Relaxed structures from a DFT study of As on N's site next to P on N's site in GaN (P63mc)

They can include metastable forms, forms that only their symmetry keeps from distorting, and reference structures, such as a clean host or a free molecule. Many lattices were held, and may come from another functional. Learned potentials proposed many of the starting structures, and made any amorphous part.

A supercell with the defect (1 As, 36 Ga, 34 N and 1 P atoms, charge +2), relaxed in HSE06:
72
Lattice="-7.9599 2.7574 5.1846 7.9599 -2.7574 5.1846 4.7759 8.2721 5.1846" pbc="T T T"
N -0.009 1.842 1.97
Ga -1.576 0.908 2.588
Ga 1.593 0.922 2.562
N 6.319 -1.8 4.543
N -1.59 0.957 4.537
N 4.787 0.963 4.545
N 1.612 1.139 4.529
N -3.227 3.66 4.539
N 0.011 3.692 4.54
N 3.202 3.724 4.535
Ga -3.199 1.856 5.135
Ga 4.8 4.586 5.121
Ga 3.125 7.374 5.122
Ga -0.029 1.916 5.188
Ga 6.398 1.851 5.202
Ga 3.248 1.95 5.187
Ga -1.605 4.472 5.197
Ga 1.611 4.566 5.196
Ga 4.882 -0.78 5.277
Ga 1.663 -0.335 5.627
N 6.382 7.432 6.92
N 6.363 1.818 7.137
N -3.165 1.85 7.08
N -0.008 1.85 7.14
N 3.188 1.851 7.135
N 7.955 4.548 7.067
N -1.596 4.561 7.142
N 1.607 4.583 7.148
N 4.793 4.558 7.058
N 3.15 7.376 7.063
N 4.778 -0.917 7.169
N -4.77 4.595 7.156
N 0.007 7.289 7.205
Ga 4.799 6.459 7.348
Ga 7.936 6.442 7.42
Ga 4.769 0.939 7.792
Ga 7.958 0.923 7.781
Ga -1.603 0.958 7.787
Ga -3.19 3.669 7.776
Ga 0.005 3.692 7.792
Ga 3.214 3.696 7.777
Ga 6.367 3.655 7.766
Ga 9.516 3.656 7.782
Ga -4.8 6.422 7.797
Ga -1.589 6.376 7.813
Ga 1.639 6.409 7.784
Ga 0.03 9.146 7.786
Ga 1.589 1.072 7.897
As 5.157 6.384 9.638
N 6.366 3.487 9.728
N 3.178 3.63 9.732
N 9.542 3.631 9.722
N 0.012 3.692 9.739
N -1.575 6.412 9.726
N 1.67 6.42 9.731
P 7.575 6.364 9.655
N -3.216 9.202 9.723
N 0.016 9.153 9.722
N 1.56 0.992 9.769
Ga -1.594 10.15 10.192
Ga 0.007 7.303 10.318
Ga 3.168 1.814 10.405
Ga -0.018 1.872 10.406
Ga 1.619 4.578 10.385
Ga 4.8 4.275 10.496
Ga 7.927 4.3 10.484
Ga 3.042 7.504 10.488
N 1.593 4.588 12.324
N 4.784 4.547 12.393
N 3.161 7.369 12.378
N 6.377 7.433 12.581
Ga 4.748 6.409 12.966

A supercell with the defect (1 As, 36 Ga, 34 N and 1 P atoms, charge +2), relaxed in PBEsol:
72
Lattice="-7.9599 2.7574 5.1846 7.9599 -2.7574 5.1846 4.7759 8.2721 5.1846" pbc="T T T"
N -0.008 1.841 1.971
Ga -1.576 0.908 2.589
Ga 1.593 0.918 2.564
N 6.323 -1.801 4.541
N -1.592 0.96 4.535
N 4.788 0.964 4.543
N 1.611 1.143 4.523
N -3.227 3.663 4.538
N 0.012 3.693 4.538
N 3.202 3.724 4.535
Ga -3.201 1.855 5.137
Ga 4.801 4.586 5.122
Ga 3.127 7.373 5.121
Ga 6.398 1.849 5.205
Ga -0.031 1.915 5.189
Ga 3.249 1.948 5.189
Ga -1.605 4.472 5.197
Ga 1.61 4.565 5.199
Ga 4.875 -0.786 5.273
Ga 1.664 -0.339 5.623
N 6.382 7.432 6.919
N 6.364 1.819 7.139
N -3.163 1.852 7.079
N -0.009 1.851 7.138
N 3.19 1.852 7.134
N 7.954 4.548 7.069
N -1.595 4.561 7.14
N 1.607 4.582 7.149
N 4.793 4.556 7.058
N 3.147 7.377 7.061
N 4.78 -0.917 7.17
N -4.77 4.594 7.156
N 0.007 7.288 7.205
Ga 7.937 6.442 7.43
Ga 4.798 6.459 7.354
Ga 4.77 0.939 7.792
Ga 7.958 0.923 7.782
Ga -1.603 0.958 7.786
Ga -3.189 3.669 7.777
Ga 0.005 3.692 7.793
Ga 3.215 3.697 7.778
Ga 6.367 3.657 7.769
Ga 9.516 3.655 7.782
Ga -4.801 6.421 7.798
Ga -1.588 6.375 7.813
Ga 1.638 6.408 7.784
Ga 0.032 9.145 7.784
Ga 1.59 1.072 7.892
As 5.133 6.39 9.643
N 6.368 3.491 9.726
N 3.177 3.631 9.73
N 9.544 3.629 9.72
N 0.011 3.692 9.738
N -1.575 6.41 9.726
N 1.666 6.417 9.729
P 7.601 6.375 9.661
N -3.216 9.201 9.72
N 0.016 9.153 9.719
N 1.559 0.994 9.768
Ga -1.594 10.15 10.189
Ga 0.008 7.304 10.32
Ga 3.168 1.814 10.407
Ga -0.019 1.872 10.408
Ga 1.618 4.577 10.386
Ga 4.8 4.279 10.496
Ga 7.929 4.307 10.482
Ga 3.046 7.5 10.486
N 1.592 4.586 12.323
N 4.783 4.545 12.395
N 3.159 7.369 12.379
N 6.377 7.431 12.584
Ga 4.747 6.408 12.962

A supercell with the defect (1 As, 36 Ga, 34 N and 1 P atoms, charge +2), relaxed in RPBE:
72
Lattice="-7.9599 2.7574 5.1846 7.9599 -2.7574 5.1846 4.7759 8.2721 5.1846" pbc="T T T"
N -0.009 1.841 1.973
Ga -1.577 0.908 2.587
Ga 1.592 0.914 2.563
N 6.316 -1.8 4.541
N -1.589 0.958 4.533
N 4.785 0.962 4.543
N 1.613 1.145 4.519
N -3.23 3.661 4.537
N 0.012 3.696 4.537
N 3.203 3.73 4.535
Ga -3.2 1.851 5.137
Ga 4.806 4.588 5.122
Ga 3.126 7.375 5.12
Ga 6.396 1.845 5.205
Ga -0.032 1.915 5.187
Ga 3.251 1.952 5.186
Ga -1.607 4.47 5.197
Ga 1.609 4.568 5.2
Ga 4.856 -0.794 5.267
Ga 1.669 -0.329 5.635
N 6.385 7.432 6.917
N -0.01 1.849 7.136
N 6.362 1.819 7.139
N -3.162 1.851 7.082
N 3.189 1.851 7.132
N 7.955 4.546 7.071
N -1.597 4.559 7.14
N 1.606 4.581 7.149
N 4.794 4.556 7.06
N 3.146 7.378 7.063
N 4.777 -0.919 7.168
N -4.77 4.594 7.158
N 0.008 7.287 7.206
Ga 7.938 6.441 7.432
Ga 4.798 6.46 7.35
Ga 4.769 0.936 7.79
Ga 7.957 0.923 7.781
Ga -1.602 0.956 7.787
Ga -3.191 3.667 7.778
Ga 0.004 3.691 7.792
Ga 3.216 3.698 7.777
Ga 6.367 3.658 7.77
Ga 9.517 3.655 7.782
Ga -4.802 6.421 7.797
Ga -1.588 6.373 7.812
Ga 1.64 6.406 7.785
Ga 0.033 9.141 7.782
Ga 1.589 1.08 7.899
As 5.143 6.396 9.641
N 6.367 3.492 9.724
N 3.177 3.632 9.728
N 9.543 3.633 9.719
N 0.011 3.691 9.737
N -1.572 6.408 9.727
N 1.675 6.415 9.729
P 7.592 6.377 9.663
N 0.018 9.148 9.72
N -3.217 9.202 9.721
N 1.555 0.996 9.775
Ga -1.591 10.148 10.183
Ga 0.015 7.3 10.32
Ga 3.168 1.815 10.409
Ga -0.027 1.873 10.41
Ga 1.618 4.576 10.385
Ga 4.799 4.283 10.495
Ga 7.928 4.311 10.481
Ga 3.061 7.495 10.483
N 1.592 4.587 12.322
N 4.784 4.547 12.395
N 3.162 7.367 12.38
N 6.378 7.43 12.596
Ga 4.747 6.406 12.96

A supercell with the defect (1 As, 36 Ga, 34 N and 1 P atoms, charge +2), relaxed in r2SCAN:
72
Lattice="-7.9599 2.7574 5.1846 7.9599 -2.7574 5.1846 4.7759 8.2721 5.1846" pbc="T T T"
N -0.008 1.842 1.97
Ga -1.576 0.908 2.587
Ga 1.595 0.922 2.562
N 6.325 -1.803 4.542
N -1.588 0.957 4.534
N 4.789 0.963 4.544
N 1.619 1.147 4.523
N -3.228 3.657 4.538
N 0.01 3.693 4.538
N 3.202 3.728 4.535
Ga -3.199 1.853 5.138
Ga 4.801 4.59 5.124
Ga 3.129 7.373 5.123
Ga 6.398 1.849 5.202
Ga -0.027 1.915 5.187
Ga 3.253 1.952 5.188
Ga -1.607 4.471 5.198
Ga 1.609 4.568 5.199
Ga 4.876 -0.787 5.271
Ga 1.66 -0.337 5.617
N 6.385 7.433 6.923
N -3.163 1.85 7.081
N -0.006 1.85 7.137
N 6.363 1.817 7.136
N 3.191 1.853 7.133
N 7.954 4.548 7.069
N -1.595 4.56 7.141
N 1.607 4.583 7.148
N 4.794 4.559 7.06
N 3.15 7.376 7.064
N 4.779 -0.918 7.168
N -4.768 4.596 7.155
N 0.005 7.288 7.204
Ga 7.937 6.44 7.435
Ga 4.801 6.459 7.362
Ga 4.769 0.936 7.791
Ga 7.957 0.922 7.781
Ga -1.6 0.956 7.787
Ga -3.19 3.668 7.777
Ga 0.005 3.69 7.793
Ga 3.214 3.696 7.778
Ga 6.365 3.652 7.767
Ga 9.516 3.655 7.783
Ga -4.801 6.423 7.798
Ga -1.59 6.375 7.813
Ga 1.637 6.408 7.783
Ga 0.03 9.144 7.784
Ga 1.592 1.069 7.892
As 5.135 6.394 9.647
N 6.359 3.487 9.725
N 3.175 3.629 9.73
N 9.541 3.633 9.721
N 0.012 3.69 9.738
N -1.577 6.411 9.727
N 1.664 6.419 9.729
P 7.596 6.372 9.665
N -3.215 9.202 9.721
N 0.016 9.151 9.72
N 1.561 0.988 9.768
Ga -1.592 10.148 10.195
Ga 0.005 7.304 10.32
Ga 3.168 1.815 10.406
Ga -0.017 1.872 10.406
Ga 1.617 4.578 10.385
Ga 4.797 4.283 10.493
Ga 7.923 4.305 10.48
Ga 3.041 7.501 10.486
N 1.592 4.588 12.322
N 4.783 4.548 12.393
N 3.16 7.368 12.378
N 6.378 7.433 12.577
Ga 4.748 6.408 12.964
